Relaxed surfaces of C3H3O3N7 (P-1)

Miller indices refer to the conventional cell with roughly a = 5.1 Å, b = 7.7 Å, c = 9.3 Å, alpha = 99.7°, beta = 96.6°, gamma = 103.9°. A slab's termination, or an adsorbate's site, needn't be the most stable one. Unless it was free, the lattice is the bulk crystal's, which may come from another functional.

A (010) slab (12 C, 12 H, 28 N and 12 O atoms), relaxed in r2SCAN+rVV10:
64
Lattice="5.0873 0 0 1.0242 9.1594 0 0 0 26.5692" pbc="T T F"
H 2.444 1.617 6.455
H 3.88 2.653 6.757
O 1.357 3.577 7.086
C 3.246 1.859 7.151
N 0.281 0.714 7.546
C 4.051 0.662 7.483
N 4.547 8.588 7.719
N 1.651 8.603 7.837
C 5.633 7.854 7.938
H 2.648 8.362 7.935
N 3.806 5.146 8.077
N 4.669 5.866 8.121
N 1.581 3.188 8.202
N 5.723 6.506 8.206
O 2.645 2.297 8.396
O 1.015 3.464 9.228
O 3.057 7.115 10.164
O 1.403 8.266 10.967
N 3.423 4.097 11.226
N 2.484 7.403 11.182
N 4.487 4.723 11.301
N 5.361 5.43 11.34
H 1.405 2.232 11.401
C 3.508 2.74 11.439
N 2.4 1.991 11.514
N 4.589 1.995 11.644
N 2.739 0.713 11.782
C 4.055 0.758 11.854
C 5.879 8.72 12.2
O 2.716 7.044 12.309
H 5.245 7.929 12.605
H 1.584 8.98 12.901
H 0.481 3.039 13.668
H 1.908 4.09 13.964
O 4.436 4.976 14.261
C 1.273 3.299 14.369
C 2.073 2.102 14.715
N 3.389 2.147 14.788
N 1.539 0.865 14.926
C 2.62 0.12 15.13
N 3.728 0.869 15.056
H 4.724 0.628 15.168
N 1.792 6.59 15.229
N 2.666 7.297 15.269
N 3.73 7.922 15.343
N 4.669 4.617 15.387
O 0.662 3.754 15.603
O 4.095 4.904 16.405
O 1.051 8.556 17.341
O 3.484 0.563 18.173
N 1.429 5.514 18.363
N 2.483 6.153 18.448
N 5.571 8.831 18.367
N 3.346 6.874 18.493
H 4.504 3.658 18.634
C 1.52 4.166 18.631
N 0.415 3.417 18.732
N 2.605 3.432 18.851
N 0.76 2.146 19.023
C 2.077 2.198 19.087
C 2.883 1.001 19.418
O 5.795 8.443 19.483
H 2.249 0.207 19.812
H 3.684 1.243 20.114

A (010) slab (12 C, 12 H, 28 N and 12 O atoms), relaxed in r2SCAN+rVV10:
64
Lattice="5.0873 0 0 1.0242 9.1594 0 0 0 26.3765" pbc="T T F"
O 2.986 7.028 6.466
O 1.395 8.25 7.299
N 3.401 4.058 7.508
N 4.473 4.677 7.526
N 5.362 5.364 7.513
N 2.453 7.343 7.492
H 1.392 2.186 7.791
C 3.498 2.708 7.759
N 2.396 1.953 7.859
N 4.587 1.973 7.96
N 2.749 0.681 8.153
C 4.064 0.735 8.204
C 5.898 8.701 8.541
O 2.693 6.984 8.621
H 5.267 7.914 8.961
H 1.612 8.963 9.232
H 0.503 3.051 9.988
H 1.931 4.099 10.288
O 4.455 4.987 10.55
C 1.291 3.312 10.694
C 2.085 2.115 11.052
N 3.402 2.156 11.121
N 1.547 0.881 11.267
N 3.737 0.876 11.391
C 2.626 0.132 11.469
H 4.732 0.633 11.503
N 1.791 6.607 11.558
N 2.666 7.311 11.601
N 4.675 4.636 11.682
N 3.731 7.934 11.68
O 0.669 3.778 11.916
O 4.089 4.928 12.691
O 1.041 8.521 13.685
O 3.436 0.512 14.46
N 1.398 5.515 14.696
N 5.542 8.813 14.695
N 2.464 6.138 14.776
N 3.339 6.843 14.818
H 4.461 3.657 14.873
C 1.479 4.158 14.908
N 5.456 3.414 14.985
N 2.558 3.409 15.109
N 0.703 2.134 15.256
C 2.02 2.175 15.324
C 2.814 0.978 15.683
O 5.762 8.462 15.826
H 2.174 0.191 16.088
H 3.602 1.239 16.388
H 3.517 4.487 17.144
H 4.95 5.535 17.415
C 4.318 4.749 17.835
O 2.436 6.465 17.756
N 1.356 3.609 18.224
C 5.129 3.555 18.172
N 4.606 2.317 18.416
N 1.709 2.337 18.518
C 0.607 1.582 18.617
H 2.713 2.104 18.586
N 0.704 0.232 18.868
N 2.676 6.107 18.885
N 4.854 8.085 18.864
N 5.744 8.772 18.85
O 3.734 5.199 19.077
O 2.143 6.421 19.91

A (03-1) slab (30 C, 30 H, 70 N and 30 O atoms), relaxed in r2SCAN+rVV10:
160
Lattice="5.0873 0 0 0.0086 27.0118 0 0 0 28.4154" pbc="T T F"
H 2.391 1.189 6.555
N 2.766 22.321 6.843
H 3.833 2.127 7.067
N 3.616 23.023 7.076
C 3.999 0.026 7.34
C 3.197 1.269 7.282
N 4.655 23.641 7.335
N 3.477 25.782 7.297
N 0.228 0.061 7.42
C 4.561 25.017 7.359
N 0.58 25.769 7.428
H 1.577 25.511 7.475
O 1.326 2.976 7.611
O 2.606 1.425 8.597
N 1.548 2.345 8.612
H 3.471 10.215 8.703
N 3.798 4.328 8.933
N 4.654 5.027 9.148
H 4.912 11.138 9.244
O 2.059 23.827 9.339
N 0.616 5.634 9.383
C 0.528 7.008 9.448
N 4.533 7.778 9.412
C 4.27 10.279 9.439
N 1.636 7.755 9.53
C 5.067 9.031 9.479
H 2.634 7.495 9.566
N 1.297 9.06 9.552
O 0.985 2.387 9.675
O 2.398 11.985 9.777
N 1.443 23.831 10.372
O 0.36 24.726 10.355
O 3.667 10.416 10.75
N 2.607 11.335 10.768
N 4.855 13.364 11.174
O 3.044 5.715 11.428
N 0.623 14.056 11.414
H 4.499 19.271 11.405
O 1.626 23.18 11.368
H 1.377 0.656 11.509
N 2.716 26.099 11.526
N 2.372 0.394 11.561
C 4.032 26.122 11.602
N 4.562 0.362 11.68
C 3.483 1.137 11.657
N 1.674 14.655 11.662
C 4.824 24.873 11.658
N 3.399 2.507 11.76
O 2.028 11.352 11.823
C 1.579 16.018 11.844
N 0.494 16.784 11.877
H 4.182 24.014 11.858
N 4.462 3.102 11.977
H 3.682 16.501 12.001
N 2.685 16.761 11.985
H 0.855 20.148 12.017
C 1.022 18.028 12.051
N 2.34 18.057 12.122
C 0.22 19.269 12.135
N 0.244 3.786 12.178
H 0.524 24.953 12.407
N 2.47 5.758 12.485
O 1.392 6.651 12.478
O 3.442 20.931 12.652
O 2.701 5.144 13.496
O 4.717 19.276 13.461
N 3.758 8.027 13.64
H 2.423 9.594 13.616
N 3.665 20.195 13.578
C 5.074 8.055 13.723
N 3.418 9.333 13.671
C 0.785 6.811 13.785
N 0.52 9.308 13.801
C 4.526 10.079 13.771
O 4.055 14.689 13.772
H 0.485 0.902 13.892
N 4.435 11.448 13.873
H 0.151 5.949 14
N 0.406 12.049 14.096
N 0.804 22.079 14.114
N 1.27 12.737 14.302
N 1.668 22.768 14.32
H 1.915 1.856 14.416
H 1.581 6.903 14.524
N 2.726 23.368 14.543
C 1.28 0.994 14.631
O 3.106 20.128 14.643
C 2.635 24.737 14.644
N 1.554 25.508 14.614
N 3.743 25.483 14.744
C 2.087 26.761 14.692
N 3.496 14.621 14.837
H 4.738 25.222 14.799
N 3.403 26.789 14.775
O 4.451 2.66 14.92
O 2.445 15.541 14.955
O 3.719 13.885 15.763
O 0.673 1.154 15.938
N 4.682 2.046 15.931
H 1.55 9.864 16.008
N 1.821 4.019 16.237
C 1.854 15.547 16.281
N 4.821 16.759 16.293
N 2.691 4.703 16.438
H 1.219 14.668 16.399
C 1.051 16.788 16.364
N 4.477 18.056 16.431
H 3.479 18.315 16.414
N 1.58 18.033 16.539
H 2.979 10.802 16.557
C 0.495 18.798 16.572
O 0.046 23.464 16.593
N 3.753 5.298 16.655
N 2.591 7.443 16.736
C 3.67 6.668 16.759
C 3.129 8.694 16.814
C 2.337 9.943 16.758
N 0.399 20.161 16.753
H 0.688 7.148 16.907
N 4.781 7.41 16.854
N 4.445 8.717 16.89
O 4.109 2.089 16.988
O 0.447 11.637 17.047
H 2.662 15.545 17.011
N 1.451 20.76 17.001
N 2.306 21.452 17.241
N 4.555 23.482 17.648
O 3.494 24.4 17.665
N 0.631 10.986 18.044
O 1.714 10.091 18.06
O 4.763 22.831 18.638
O 1.08 5.418 18.74
H 4.519 0.309 18.85
N 0.429 0.05 18.885
N 0.777 25.756 18.863
C 2.094 25.786 18.936
N 2.619 0.027 19.004
C 1.537 0.797 18.968
N 1.449 2.171 19.032
C 2.891 24.538 18.976
O 0.015 10.989 19.077
H 2.249 23.679 19.171
N 2.498 2.778 19.267
N 3.354 3.477 19.482
H 3.69 24.601 19.712
N 0.518 5.459 19.803
O 4.547 6.38 19.818
O 0.74 4.829 20.804
H 0.497 9.305 20.94
N 1.837 7.744 20.996
N 1.494 9.048 20.988
C 3.956 6.536 21.133
C 3.154 7.779 21.076
N 3.684 9.034 21.118
C 2.6 9.799 21.057
N 2.506 11.175 21.08
H 3.32 5.677 21.348
N 3.546 11.793 21.339
N 4.395 12.495 21.572
H 4.762 6.616 21.861

A (01-1) slab (12 C, 12 H, 28 N and 12 O atoms), relaxed in r2SCAN+rVV10:
64
Lattice="5.0873 0 0 -2.0399 10.5298 0 0 0 28.0333" pbc="T T F"
N 0.776 6.294 6.472
N 1.63 6.778 7.024
N 2.67 7.177 7.561
C 2.581 8.364 8.257
H -0.401 8.738 8.596
N 1.5 9.062 8.582
N -1.398 8.983 8.686
H 2.469 1.012 9.131
C 2.032 10.135 9.234
N -1.739 10.123 9.319
O 0.059 6.301 9.39
C 3.271 0.713 9.804
H 3.907 1.562 10.054
N -0.562 5.792 10.285
O 3.444 6.581 10.713
O -0.385 4.731 10.826
O 1.39 2.017 10.943
O 2.672 0.182 11.014
N 1.608 0.965 11.484
H 2.178 5.218 11.665
C 2.818 6.066 11.916
O 1.037 0.457 12.414
N 0.704 7.189 12.403
C 2.02 7.178 12.481
H 3.603 5.767 12.61
N 3.827 2.463 12.769
N 0.363 8.31 13.071
N 2.553 8.231 13.163
H -0.633 8.562 13.153
N -0.392 2.968 13.274
C 1.471 8.915 13.52
N 0.668 3.391 13.75
N 1.38 10.056 14.284
C 0.578 4.532 14.513
N 2.441 10.478 14.759
H 2.681 4.884 14.881
N -0.505 5.215 14.87
N 1.685 5.136 14.962
N 0.262 0.454 15.264
H 3.532 7.68 15.424
O 3.052 2.46 15.619
C 0.028 6.269 15.552
N 1.345 6.258 15.631
C -0.769 7.381 16.117
H -0.129 8.229 16.368
N 2.48 1.952 16.55
O 1.416 2.735 17.02
O 2.699 0.9 17.091
O 2.433 8.716 17.207
O 3.692 6.866 17.32
N 2.611 7.654 17.748
H 0.181 1.355 17.979
C 0.818 2.204 18.23
O 1.99 7.146 18.643
N 3.787 3.323 18.714
C 0.017 3.312 18.799
H 1.62 1.905 18.902
N 3.446 4.464 19.348
H 2.449 4.709 19.438
N 0.549 4.385 19.452
C -0.533 5.083 19.776
N -0.622 6.27 20.472
N 0.418 6.669 21.01
N 1.272 7.153 21.561

A (011) slab (18 C, 18 H, 42 N and 18 O atoms), relaxed in r2SCAN+rVV10:
96
Lattice="5.0873 0 0 -0.9989 12.7776 0 0 0 30.7775" pbc="T T F"
O -0.609 8.788 6.461
H 1.888 7.827 6.747
H 0.453 6.79 7.034
C 1.243 7.376 7.5
N -0.443 9.047 7.623
O 0.621 8.418 8.296
O 4.026 9.798 8.332
C 2.042 6.553 8.437
N 3.359 6.621 8.455
N 3.345 12.677 8.935
N 1.511 5.651 9.31
N 2.484 12.047 9.291
N 3.703 5.711 9.389
H -0.386 5.561 9.601
N 1.431 11.458 9.572
C 2.596 5.146 9.888
C 1.518 10.468 10.526
N 2.686 4.162 10.848
H -0.587 10.027 10.773
N 0.407 9.895 11.008
N 1.633 3.584 11.137
N 2.596 9.968 11.119
N 0.77 2.96 11.503
O 3.41 1.051 11.645
H 0.89 0.171 11.926
N 0.742 8.987 11.948
C 2.058 9.063 11.986
O 0.018 5.775 12.163
O 3.46 7.189 12.177
H 3.549 11.913 12.258
C -0.751 12.524 12.7
N 3.638 1.404 12.774
N 4.537 6.59 12.842
C 2.853 8.26 12.943
O 3.061 2.225 13.438
H 3.647 8.863 13.382
O 4.715 0.82 13.451
H 2.214 7.833 13.719
C 0.043 11.727 13.662
N 1.36 11.799 13.694
O -0.316 6.926 13.975
N 2.318 5.032 14.086
N 1.446 4.423 14.45
N -0.492 10.816 14.524
N 1.697 10.881 14.623
N 0.384 3.861 14.741
H 2.693 10.744 14.852
C 0.588 10.304 15.104
C 0.469 2.853 15.674
H 3.452 2.413 15.925
N 0.674 9.296 16.036
N 4.448 2.276 16.155
N 1.55 2.341 16.253
N -0.388 8.734 16.327
N 3.827 8.125 16.692
O 1.374 6.231 16.803
C 1.015 1.43 17.115
N 4.785 1.357 17.084
H 3.931 5.323 17.059
O 3.084 10.932 17.339
O 1.43 12.337 17.327
H 2.498 4.294 17.396
C 3.292 4.897 17.834
N 1.608 6.567 17.936
N 2.507 11.753 18.004
C 1.809 0.633 18.078
H 2.596 1.244 18.519
O 2.685 5.968 18.601
O 1.039 7.382 18.615
C 4.087 4.094 18.791
N 0.316 4.17 18.829
H 1.166 0.208 18.851
O 2.735 12.105 19.133
N 0.287 10.197 19.274
N -0.575 9.573 19.641
N 3.549 3.189 19.659
N 0.65 3.262 19.769
N 3.459 8.995 19.929
H 1.644 3.13 20.005
C 4.627 2.689 20.251
C 3.549 8.01 20.889
N 4.714 1.699 21.205
H 1.444 7.596 21.177
N 2.442 7.446 21.388
N 3.661 1.11 21.486
N -0.454 7.506 21.467
N 2.8 0.48 21.843
N 2.786 6.536 22.323
C 4.103 6.604 22.34
O 2.119 3.359 22.446
O 0.437 4.739 22.481
N 1.501 4.11 23.154
C -0.186 5.781 23.277
H 0.605 6.367 23.743
H 4.257 5.329 24.031
O 1.667 4.369 24.317

A (001) slab (12 C, 12 H, 28 N and 12 O atoms), relaxed in r2SCAN+rVV10:
64
Lattice="5.0873 0 0 -2.0232 7.2924 0 0 0 30.6106" pbc="T T F"
N -0.754 4.199 6.426
N 3.469 4.022 7.123
O -1.657 6.975 7.529
N 2.413 3.819 7.74
O -0.075 1.751 8.031
N 0.55 0.727 8.101
H 0.911 6.589 8.362
O 1.645 0.817 8.979
C 2.502 3.816 9.113
C 0.262 6.828 9.206
H -0.514 6.072 9.323
H 0.397 3.692 9.603
N 1.392 3.766 9.862
N 3.58 3.893 9.885
N 2.369 7.025 10.426
C 1.052 6.956 10.451
C 3.043 3.889 11.139
N 1.727 3.81 11.168
N 0.513 6.94 11.704
N 2.703 7.05 11.733
H -1.39 7.12 11.992
H -0.459 4.762 12.253
C 3.838 4.023 12.381
C 1.591 6.996 12.478
O -0.635 2.731 12.617
H 3.198 4.28 13.228
N 0.445 2.797 13.505
O 1.02 1.745 13.615
N 1.672 6.961 13.851
O 0.675 3.845 14.052
N 0.607 6.772 14.451
N -0.267 6.602 15.138
N 3.322 2.594 15.473
N 2.448 2.425 16.16
O 2.38 5.351 16.558
N 1.384 2.235 16.759
O 4.059 0.159 16.996
N 2.611 6.399 17.106
H -0.143 4.916 17.383
O -1.397 6.465 17.994
C 1.464 2.2 18.133
C -0.782 5.173 18.23
H 3.515 4.435 18.357
H 4.445 2.076 18.618
N 0.353 2.146 18.878
N 2.542 2.256 18.907
N 1.329 5.386 19.443
C 0.012 5.307 19.472
N 0.687 2.172 20.185
C 2.004 2.24 20.159
N -0.525 5.304 20.725
N 1.664 5.43 20.749
H 2.659 5.505 21.007
H 3.57 3.124 21.288
C 2.794 2.369 21.405
C 0.554 5.38 21.497
O 3.434 1.087 21.632
H 2.144 2.608 22.249
N 4.529 1.177 22.509
O 0.066 0.153 22.58
N 0.642 5.378 22.871
O -0.375 2.221 23.082
N -0.413 5.174 23.488
N -1.278 4.997 24.185

A (01-2) slab (18 C, 18 H, 42 N and 18 O atoms), relaxed in r2SCAN+rVV10:
96
Lattice="5.0873 0 0 -0.0167 15.6274 0 0 0 30.2812" pbc="T T F"
O 2.046 11.146 6.596
N 1.441 10.328 7.22
O 1.611 9.136 7.309
N 0.745 6.202 8.034
O 0.356 10.887 7.952
H 4.165 9.264 8.235
N 1.613 6.441 8.707
C 4.814 9.923 8.815
N 2.671 6.611 9.331
H 0.499 9.347 9.325
N 2.696 10.709 9.741
C 4.011 10.692 9.796
C 2.584 7.373 10.472
O 0.066 5.065 10.757
N 4.538 11.385 10.85
N 2.346 11.456 10.812
H 4.69 7.549 10.943
H 1.342 11.611 10.999
N 3.695 7.75 11.12
N 1.506 7.863 11.076
N 4.531 4.272 11.409
O 4.708 3.087 11.539
C 3.451 11.836 11.464
O 3.446 4.856 12.091
C 2.045 8.558 12.118
N 3.921 0.176 12.222
N 3.362 8.513 12.182
H 2.167 3.25 12.46
H 0.46 9.905 12.542
N 3.364 12.562 12.634
N 4.764 0.486 12.901
C 2.811 3.936 13.012
C 1.252 9.372 13.066
N 4.443 12.809 13.18
N 0.719 0.735 13.518
H 3.59 3.389 13.543
H 1.893 10.065 13.616
N 0.257 13.108 13.786
N 0.695 4.775 13.889
C 2.011 4.746 13.959
O 0.634 8.449 13.999
O 4.425 10.192 14.543
C 0.603 1.471 14.674
N 4.645 9.016 14.688
O 3.059 14.792 14.907
N 2.534 5.443 15.009
N 0.344 5.528 14.951
H 4.434 5.727 15.121
H 2.702 1.657 15.16
N 1.705 1.857 15.331
N 4.601 1.941 15.272
O 4.06 8.219 15.374
C 1.445 5.913 15.607
N 2.474 13.996 15.594
O 2.694 12.819 15.738
C 0.037 2.638 16.322
O 1.397 14.563 16.282
N 1.354 2.609 16.393
N 1.775 9.903 16.496
H 3.546 3.995 16.738
H 0.139 12.947 16.665
N 1.329 6.649 16.763
N 2.676 10.203 17.101
C 0.779 13.64 17.215
C 4.325 3.448 17.269
N 2.372 6.898 17.38
N 3.755 10.45 17.648
H 1.572 13.107 17.739
H 4.969 4.134 17.821
N 3.215 7.208 18.059
N 3.757 14.499 18.099
O 3.69 2.528 18.19
C -0.013 14.454 18.164
O 2.428 4.297 18.742
C 3.668 11.175 18.817
N 2.604 3.113 18.872
N 0.526 15.149 19.205
N 3.424 15.261 19.161
H 0.689 11.401 19.283
H 2.429 15.463 19.338
N 2.581 11.627 19.431
O 1.983 2.319 19.524
N 4.773 11.556 19.47
C 4.552 0.011 19.809
C 3.108 12.32 20.485
N 4.423 12.302 20.541
N 4.465 0.773 20.95
H 1.533 13.665 20.956
C 2.306 13.089 21.466
N 0.436 0.944 21.574
H 2.954 13.748 22.046
N 1.304 1.183 22.247
O 1.675 12.124 22.33
O 0.42 13.876 22.973
N 0.591 12.683 23.061
O 5.073 11.866 23.685

A (1-12) slab (24 C, 24 H, 56 N and 24 O atoms), relaxed in r2SCAN+rVV10:
128
Lattice="7.91 0 0 1.9159 13.1674 0 0 0 30.6038" pbc="T T F"
O 1.442 5.211 6.602
O 7.607 3.984 7.026
N 0.747 4.508 7.293
N 4.448 3.431 7.385
N 5.726 1.454 7.5
N 5.144 2.417 7.523
H 3.285 5.839 7.537
N 3.918 5.548 8.271
C 4.495 4.346 8.413
O 1.288 4.311 8.575
H 0.628 2.428 9.19
H 7.333 3.753 9.3
C 8.377 3.478 9.44
N 4.066 6.272 9.4
N 5.066 4.253 9.605
O 3.651 1.404 9.701
O 1.915 0.17 10.132
C 4.773 5.466 10.168
N 2.942 0.736 10.406
N 6.504 0.13 10.559
H 5.58 2.708 10.698
N 9.541 11.227 10.683
N 9.03 12.229 10.708
C 0.894 3.768 10.827
N 6.025 2.237 11.495
N 8.538 4.939 11.458
C 5.207 5.849 11.53
C 6.52 0.999 11.626
N 1.51 2.86 11.566
O 3.432 0.622 11.717
H 6.216 5.49 11.731
H 5.144 6.928 11.675
H 1.498 0.385 12.414
O 4.277 5.186 12.428
H 4.422 12.067 12.447
C 4.405 13.145 12.611
N 6.185 2.913 12.652
C 1.12 4.715 12.666
N 7.007 0.822 12.849
N 1.648 3.486 12.755
O 7.525 11.075 12.863
O 5.781 9.865 13.327
C 6.778 2.034 13.435
H 2.12 3.004 13.532
N 8.488 6.658 13.547
N 8.05 7.693 13.495
N 6.816 10.424 13.583
N 4.744 5.1 13.743
N 2.501 9.943 13.691
N 1.097 5.558 13.76
N 3.503 7.815 13.78
N 3.046 8.843 13.824
H 9.493 12.518 13.886
C 2.921 0.301 13.99
O 5.777 5.651 14.022
O 4.012 4.462 14.454
N 2.706 1.501 14.6
N 2.029 12.023 14.676
C 7.21 2.388 14.806
C 2.509 10.778 14.784
N 5.414 12.563 14.757
O 7.317 10.327 14.891
H 0.302 2.006 15.002
H 7.172 3.469 14.958
H 6.431 8.596 15.646
H 5.392 10.059 15.602
O 6.287 1.737 15.713
C 3.185 1.287 15.82
C 6.393 9.676 15.798
N 2.196 12.669 15.847
N 3.665 0.042 15.928
N 2.988 10.564 16.004
O 1.682 7.603 16.149
O 7.826 6.413 16.581
C 2.772 11.764 16.614
H 6.026 12.714 16.718
N 2.647 3.222 16.78
N 2.191 4.25 16.824
N 4.597 6.507 16.844
N 3.192 2.122 16.913
N 8.859 6.965 16.861
N 6.787 1.641 17.021
N 5.553 4.372 17.108
N 5.116 5.407 17.057
H 3.573 9.061 17.072
C 6.826 10.031 17.169
O 7.823 2.2 17.277
O 6.079 0.989 17.741
N 4.045 8.579 17.849
N 6.596 11.243 17.755
C 4.573 7.35 17.938
N 7.419 9.152 17.952
C 3.204 12.087 17.993
O 1.417 6.879 18.176
H 4.195 11.68 18.19
H 3.187 13.165 18.157
H 8.459 5.137 18.929
H 7.388 6.575 18.873
O 2.261 11.443 18.887
N 4.184 9.205 19.038
C 7.084 11.066 18.977
C 8.396 6.215 19.074
N 5.065 7.126 19.146
N 7.578 9.828 19.109
C 4.799 8.297 19.777
N 4.063 0.838 19.921
H 8.024 9.357 19.906
N 6.489 13.003 19.895
N 7.099 11.935 20.045
N 2.752 11.328 20.198
C 8.83 6.599 20.436
O 3.778 11.895 20.472
O 2.042 10.661 20.903
N 8.537 7.812 20.999
N 1.627 5.793 21.204
C 5.226 8.587 21.164
H 6.27 8.312 21.304
H 5.065 9.637 21.414
O 4.405 7.754 22.028
C 1.198 7.719 22.191
N 1.776 6.517 22.333
H 2.408 6.226 23.067
N 8.459 9.648 23.081
N 7.878 10.611 23.104
N 9.155 8.633 23.219
N 4.947 7.557 23.311
O 5.996 8.081 23.578
O 4.252 6.854 24.002

A (-111) slab (18 C, 18 H, 42 N and 18 O atoms), relaxed in r2SCAN+rVV10:
96
Lattice="7.91 0 0 -0.0819 10.0198 0 0 0 26.1691" pbc="T T F"
N 0.205 2.594 6.683
H 3.409 6.496 6.786
H 5.221 0.794 7.008
N 4.113 8.435 6.95
N 4.003 7.135 7.295
O 1.761 5.177 7.521
N 0.665 2.364 7.683
C 5.289 0.343 7.997
C 4.794 8.942 7.959
N 0.988 5.684 8.298
H 6.297 0.436 8.399
C 4.581 6.921 8.485
O 7.848 5.259 8.703
O 1.422 6.94 8.747
N 1.21 2.274 8.792
N 0.648 9.909 8.795
O 4.357 1.004 8.896
O 5.848 2.677 8.905
N 5.109 8.046 8.945
N 4.589 5.658 9.031
C 1.218 1 9.325
H 7.4 7.498 9.277
N 4.83 2.233 9.374
C 0.5 7.575 9.677
C 0.909 8.995 9.764
N 5.234 5.516 10.076
O 4.117 2.709 10.219
N 1.738 0.766 10.54
H 0.572 7.079 10.647
H 5.642 8.617 10.734
N 1.516 9.476 10.837
N 2.083 4.785 10.977
N 5.774 5.225 11.018
N 6.301 0.533 11.114
H 2.194 1.388 11.22
H 7.276 2.916 11.271
N 6.079 9.246 11.42
O 3.747 7.272 11.751
N 2.593 4.495 11.937
C 6.889 1.031 12.185
C 7.299 2.451 12.258
N 2.995 7.764 12.553
C 6.582 9.016 12.64
H 0.378 2.538 12.707
N 2.747 1.96 13
N 3.195 4.357 13.008
O 1.948 7.336 12.966
O 3.457 8.989 13.043
O 6.342 3.11 13.126
N 7.134 0.12 13.169
O 7.851 4.763 13.204
N 6.604 7.741 13.161
C 3.217 3.083 13.529
H 1.511 9.56 13.462
N 6.804 4.335 13.616
C 2.5 9.648 13.911
C 2.992 1.048 13.984
N 7.206 7.604 14.232
O 6.051 4.827 14.418
N 3.719 2.853 14.749
H 7.687 0.691 14.949
H 2.523 9.183 14.899
N 3.579 1.546 15.055
N 4.024 6.873 15.152
N 7.716 7.314 15.192
N 0.373 2.623 15.332
H 4.156 3.481 15.435
H 1.317 5.02 15.523
N 0.233 1.314 15.629
O 5.682 9.389 15.95
N 4.565 6.582 16.094
C 0.979 3.104 16.405
C 1.389 4.524 16.492
C 0.752 1.079 16.844
N 4.969 9.866 16.795
H 2.399 4.601 16.892
N 5.21 6.44 17.138
N 4.69 4.053 17.224
O 5.524 1.075 17.273
O 3.951 9.422 17.264
N 1.24 2.19 17.374
O 0.467 5.159 17.423
N 0.679 9.825 17.377
O 1.951 6.84 17.466
C 5.218 5.178 17.684
H 3.583 1.643 17.771
N 0.901 6.415 17.872
C 4.591 1.736 18.172
C 5.005 3.157 18.21
N 1.224 9.735 18.486
O 0.127 6.922 18.648
N 5.796 4.964 18.875
H 4.659 1.285 19.161
N 5.686 3.664 19.219
H 6.39 5.603 19.383
N 1.684 9.504 19.486
